Relaxed structures: Hg0.6875Cd0.3125S0.5Te0.5/MgTe on Zn0.25Mg0.75Te(001)

Each layer is strained to the substrate's lattice, and an alloy is one quasirandom cell.

Bulk Hg0.6875Cd0.3125S0.5Te0.5, strained in its (001) plane (5 Cd, 11 Hg, 8 S and 8 Te atoms), relaxed in r2SCAN+rVV10:
32
Lattice="8.9958 0 0 0 8.9958 0 0 0 11.9078" pbc="T T T"
Hg 4.631 4.333 0.744
Hg 8.789 4.499 0.927
Hg 4.511 0.098 0.956
Hg 0.015 0.02 1.1
S 6.712 0.035 2.349
S 2.305 0.053 2.344
Te 2.277 4.473 2.314
S 6.661 4.452 2.366
Cd 6.601 6.75 3.541
Hg 6.742 2.233 3.745
Hg 2.375 6.897 3.765
Hg 2.248 2.137 3.866
S 4.542 2.198 5.126
S 8.949 2.189 5.112
S 4.581 6.806 5.119
Te 8.928 6.791 5.146
Cd 4.517 4.503 6.278
Cd 4.648 0.007 6.488
Hg 0.014 4.332 6.564
Cd 8.822 0.179 6.679
Te 2.291 0.038 8.06
S 6.678 0.084 8.057
Te 2.35 4.432 8.09
Te 6.672 4.456 8.096
Hg 6.739 6.93 9.469
Hg 6.614 2.117 9.685
Cd 2.238 6.743 9.666
Hg 2.447 2.212 9.842
Te 8.972 2.203 11.243
S 4.576 2.163 11.284
Te 4.551 6.781 11.251
Te 8.928 6.808 11.251

Bulk MgTe, strained in its (001) plane (MgTe), relaxed in r2SCAN+rVV10:
{"group": "I-4m2", "cell": {"a": 4.498, "c": 6.561}, "sites": [["Mg", "2d", 0, 0.5, 0.75], ["Te", "2b", 0, 0, 0.5]]}

A superlattice of the two layers (6 Cd, 18 Hg, 24 Mg, 14 S and 34 Te atoms), relaxed in r2SCAN:
96
Lattice="8.9958 0 0 0 8.9958 0 0 0 37.5334" pbc="T T T"
Hg 4.629 4.444 0.681
Hg 4.508 0.029 0.828
Hg 8.839 4.505 0.773
Hg 0.006 8.993 0.883
S 2.28 0.021 2.231
S 6.727 0.013 2.229
Te 2.274 4.493 2.264
S 6.706 4.474 2.254
Cd 6.616 6.752 3.493
Hg 6.741 2.229 3.65
Hg 2.344 6.91 3.737
Hg 2.251 2.116 3.75
S 4.547 2.195 5.07
S 8.947 2.185 5.062
S 4.579 6.806 5.077
Te 8.916 6.794 5.148
Cd 4.515 4.497 6.269
Cd 4.648 0.011 6.475
Hg 0.007 4.312 6.554
Cd 8.816 0.196 6.67
Te 2.289 0.043 8.079
S 6.675 0.083 8.076
Te 2.343 4.437 8.106
Te 6.669 4.455 8.115
Hg 6.745 6.932 9.517
Hg 6.614 2.115 9.728
Cd 2.234 6.749 9.709
Hg 2.438 2.218 9.879
S 4.57 2.161 11.343
Te 8.963 2.195 11.322
Te 4.551 6.794 11.318
Te 8.927 6.815 11.333
Hg 4.656 4.335 12.725
Hg 8.754 4.497 12.924
Hg 4.497 0.105 12.965
Hg 0.008 0.023 13.123
Te 2.28 4.473 14.279
S 6.69 0.046 14.408
S 2.306 0.057 14.406
S 6.649 4.452 14.41
Cd 6.586 6.756 15.646
Hg 6.703 2.232 15.838
Hg 2.38 6.855 15.809
Hg 2.278 2.191 15.889
S 8.966 2.229 17.209
S 4.554 6.766 17.245
Te 8.941 6.766 17.205
S 4.519 2.232 17.287
Mg 4.505 4.504 18.39
Mg 4.527 8.991 18.427
Mg 8.991 4.292 18.55
Mg 8.969 0.201 18.595
Te 2.29 0.022 20.117
Te 2.29 4.476 20.106
Te 6.708 4.475 20.125
Te 6.704 0.025 20.174
Mg 2.249 6.744 21.73
Mg 2.289 2.251 21.779
Mg 6.712 2.264 21.809
Mg 6.75 6.734 21.756
Te 0.01 2.251 23.411
Te 0.008 6.743 23.406
Te 4.493 6.744 23.41
Te 4.491 2.252 23.48
Mg 0.004 4.498 25.059
Mg 4.498 4.518 25.085
Mg 0.004 8.994 25.056
Mg 4.499 8.975 25.081
Te 2.244 4.5 26.728
Te 6.756 4.5 26.728
Te 2.245 8.991 26.73
Te 6.756 8.991 26.728
Mg 6.75 2.248 28.372
Mg 2.252 2.25 28.367
Mg 2.251 6.742 28.373
Mg 6.75 6.745 28.377
Te 0.007 2.253 30.029
Te 4.497 2.253 30.031
Te 0.006 6.737 30.028
Te 4.497 6.738 30.033
Mg 0.005 4.498 31.682
Mg 4.5 4.495 31.69
Mg 0.022 8.99 31.657
Mg 4.48 8.995 31.667
Te 6.755 4.5 33.346
Te 2.245 8.988 33.348
Te 6.755 8.987 33.282
Te 2.248 4.501 33.354
Mg 6.78 2.214 34.941
Mg 2.225 2.247 34.992
Mg 2.249 6.744 35.013
Mg 6.753 6.776 34.963
Te 4.525 2.198 36.555
Te 8.975 2.221 36.644
Te 4.524 6.775 36.622
Te 8.975 6.778 36.639
